Relaxed structures: Fm-3m RbI(100) on P42/mnm SnO2(110)

4 cells of RbI(100) on 5 of SnO2(110), with [001] along [1-11]; the film is strained by +2.7% and −2.0% in the plane and +0.2% along its normal. The learned potential PET-MAD placed the film on the substrate, for up to three pairs of terminations. DFT then relaxed up to 6 Å on each side of the interface, with the rest of the substrate held and the rest of the film rigid, and the same atoms of each slab alone.

The interface (20 I, 120 O, 20 Rb and 60 Sn atoms), relaxed in r2SCAN+rVV10:
220
Lattice="3.2048 6.7203 0 -12.8193 6.7203 0 0 0 50.4" pbc="T T F"
O -0.001 0 6.97
O -9.616 6.721 6.97
O -6.411 6.721 6.97
O -3.206 6.721 6.97
O -0.001 6.721 6.97
O -1.602 2.111 8.143
O -8.013 4.6 8.14
O -4.808 4.6 8.14
O -1.603 4.6 8.14
O 1.602 4.6 8.14
Sn -11.217 6.716 8.135
Sn -8.012 6.716 8.135
Sn -4.808 6.716 8.135
Sn -1.603 6.716 8.135
Sn 1.602 6.716 8.135
O -11.217 8.831 8.143
O -8.012 8.831 8.143
O -4.807 8.831 8.143
O -1.602 8.831 8.143
O -8.013 11.32 8.14
Sn -3.206 3.356 8.405
Sn -0.001 3.356 8.405
Sn -9.616 10.076 8.405
Sn -6.411 10.076 8.405
Sn -3.206 10.076 8.405
O -9.613 6.716 9.583
O -6.408 6.716 9.583
O -3.203 6.716 9.583
O 0.001 6.716 9.583
O -9.613 13.437 9.583
O -3.205 3.359 10.398
O -0.001 3.359 10.398
O -9.615 10.08 10.398
O -6.41 10.08 10.398
O -3.205 10.08 10.398
Sn -9.615 6.718 11.629
Sn -6.41 6.718 11.629
Sn -3.205 6.718 11.629
Sn 0 6.718 11.629
Sn 3.205 6.718 11.629
O -1.602 1.313 11.676
Sn -4.808 3.358 11.718
Sn -1.603 3.358 11.718
Sn 1.602 3.358 11.718
O -8.012 5.403 11.677
O -4.807 5.403 11.677
O -1.603 5.403 11.677
O 1.602 5.403 11.677
O -11.217 8.033 11.676
O -8.012 8.033 11.676
O -4.807 8.033 11.676
O -1.602 8.033 11.676
Sn -8.012 10.078 11.718
Sn -4.808 10.078 11.718
O -8.012 12.123 11.677
O -6.41 3.36 12.975
O -3.205 3.36 12.975
O 0 3.36 12.975
O -9.614 10.08 12.975
O -6.41 10.08 12.975
O 0 0 13.723
O -9.614 6.72 13.723
O -6.41 6.72 13.723
O -3.205 6.72 13.723
O 0 6.72 13.723
O -1.602 2.054 15.029
Sn -6.41 3.36 15.029
Sn -3.205 3.36 15.029
Sn 0 3.36 15.029
O -8.012 4.666 15.029
O -4.807 4.666 15.029
O -1.602 4.666 15.029
O 1.602 4.666 15.029
Sn -11.217 6.72 15.029
Sn -8.012 6.72 15.029
Sn -4.807 6.72 15.029
Sn -1.602 6.72 15.029
Sn 1.602 6.72 15.029
O -11.217 8.774 15.029
O -8.012 8.774 15.029
O -4.807 8.774 15.029
O -1.602 8.774 15.029
Sn -9.614 10.08 15.029
Sn -6.41 10.08 15.029
O -8.012 11.386 15.029
O 0 0 16.335
O -9.614 6.72 16.335
O -6.41 6.72 16.335
O -3.205 6.72 16.335
O 0 6.72 16.335
O -6.41 3.36 17.083
O -3.205 3.36 17.083
O 0 3.36 17.083
O -9.614 10.08 17.083
O -6.41 10.08 17.083
Sn 0 0 18.389
O -1.602 1.306 18.389
Sn -4.807 3.36 18.389
Sn -1.602 3.36 18.389
Sn 1.602 3.36 18.389
O -8.012 5.414 18.389
O -4.807 5.414 18.389
O -1.602 5.414 18.389
O 1.602 5.414 18.389
Sn -9.614 6.72 18.389
Sn -6.41 6.72 18.389
Sn -3.205 6.72 18.389
Sn 0 6.72 18.389
O -11.217 8.026 18.389
O -8.012 8.026 18.389
O -4.807 8.026 18.389
O -1.602 8.026 18.389
Sn -8.012 10.08 18.389
Sn -4.807 10.08 18.389
O -8.012 12.135 18.389
O -6.41 3.36 19.695
O -3.205 3.36 19.695
O 0 3.36 19.695
O -9.614 10.08 19.695
O -6.41 10.08 19.695
O 0 0 20.443
O -9.614 6.72 20.443
O -6.41 6.72 20.443
O -3.205 6.72 20.443
O 0 6.72 20.443
O -1.604 2.047 21.744
O -8.008 4.676 21.741
O -4.815 4.674 21.73
O -1.609 4.672 21.741
O 1.604 4.674 21.743
Sn -11.233 6.724 21.726
Sn -8.009 6.724 21.688
Sn -4.81 6.717 21.688
Sn -1.586 6.717 21.726
O -11.211 8.769 21.742
O -8.004 8.768 21.73
O -4.811 8.766 21.741
O -1.612 8.764 21.737
O -8.003 11.398 21.737
Sn -3.212 3.355 21.775
Sn 0 3.361 21.76
Sn 1.602 6.721 21.772
Sn -9.608 10.086 21.774
Sn -6.409 10.084 21.772
Sn -3.206 10.077 21.772
O -9.587 6.71 22.999
O -6.41 6.721 23.029
O -3.233 6.732 22.999
O -12.807 6.718 23.085
O -0.013 6.724 23.084
O -6.422 3.382 23.819
O -3.241 3.358 23.807
O 0 3.361 23.79
O -9.579 10.085 23.807
O -6.397 10.061 23.819
Sn -6.41 6.722 25.02
Sn -3.221 6.673 24.968
Sn -9.599 6.771 24.968
O -1.646 5.424 25.114
O -11.174 8.019 25.115
O -1.607 1.264 25.189
Sn -1.603 3.34 25.163
Sn 1.603 3.384 25.162
O -4.829 5.435 25.218
O 1.607 5.458 25.189
Sn -12.802 6.733 25.153
Sn -0.018 6.71 25.153
O -7.991 8.008 25.216
O -1.668 7.965 25.171
Sn -4.807 10.082 25.193
O -7.947 12.198 25.173
Sn -4.824 3.332 25.262
O -8.011 5.498 25.333
O -4.808 7.946 25.333
Sn -7.996 10.112 25.261
O -3.189 3.316 26.402
O 0 3.362 26.407
O -3.247 10.011 26.439
O -9.631 10.128 26.401
O -6.368 10.153 26.439
I -0.481 6.611 28.1
I -12.344 6.833 28.101
Rb -8.926 5.062 28.683
Rb -3.907 8.386 28.681
Rb -2.013 3.121 28.755
Rb -10.815 10.322 28.751
I -7.692 8.464 29.047
I -5.126 4.98 29.058
I -2.309 2.591 32.371
I -8.977 5.614 32.423
Rb -0.829 6.036 32.392
Rb -12.078 7.382 32.405
I -3.906 7.832 32.428
I -10.587 10.828 32.37
Rb -5.524 4.439 32.477
Rb -7.357 9.005 32.474
Rb -2.438 2.515 36.062
I -5.643 4.195 36.062
Rb -8.848 5.875 36.062
I -0.836 5.875 36.062
I -12.053 7.555 36.062
Rb -4.041 7.555 36.062
I -7.246 9.235 36.062
Rb -10.45 10.915 36.062
I -2.444 2.512 39.723
Rb -5.633 4.203 39.73
I -8.853 5.873 39.723
Rb -0.825 5.883 39.73
Rb -12.042 7.563 39.73
I -4.046 7.553 39.723
Rb -7.235 9.243 39.73
I -10.456 10.913 39.723
Rb -2.438 2.515 43.371
I -5.644 4.193 43.398
Rb -8.847 5.875 43.371
I -0.837 5.873 43.398
I -12.054 7.553 43.398
Rb -4.04 7.555 43.371
I -7.247 9.233 43.398
Rb -10.45 10.915 43.371

The strained slab of Fm-3m RbI(100) alone (20 I and 20 Rb atoms), relaxed in r2SCAN+rVV10:
40
Lattice="3.2048 6.7203 0 -12.8193 6.7203 0 0 0 28" pbc="T T F"
Rb -2.436 2.514 6.686
I -5.642 4.195 6.663
Rb -8.845 5.874 6.686
I -0.835 5.875 6.663
I -12.052 7.555 6.663
Rb -4.038 7.554 6.686
I -7.244 9.235 6.663
Rb -10.448 10.914 6.686
I -2.436 2.513 10.339
Rb -5.639 4.193 10.336
I -8.846 5.873 10.339
Rb -0.832 5.873 10.336
Rb -12.049 7.553 10.336
I -4.038 7.553 10.339
Rb -7.242 9.233 10.336
I -10.448 10.913 10.339
Rb -2.435 2.512 14.001
I -5.64 4.192 14.001
Rb -8.845 5.873 14.001
I -0.833 5.872 14.001
I -12.05 7.553 14.001
Rb -4.037 7.553 14.001
I -7.242 9.233 14.001
Rb -10.447 10.913 14.001
I -2.44 2.51 17.663
Rb -5.629 4.2 17.669
I -8.85 5.87 17.663
Rb -0.822 5.88 17.669
Rb -12.039 7.561 17.669
I -4.043 7.55 17.663
Rb -7.232 9.241 17.669
I -10.452 10.91 17.663
Rb -2.434 2.513 21.311
I -5.641 4.191 21.337
Rb -8.844 5.873 21.311
I -0.834 5.871 21.337
I -12.051 7.551 21.337
Rb -4.037 7.553 21.311
I -7.243 9.231 21.337
Rb -10.446 10.913 21.311
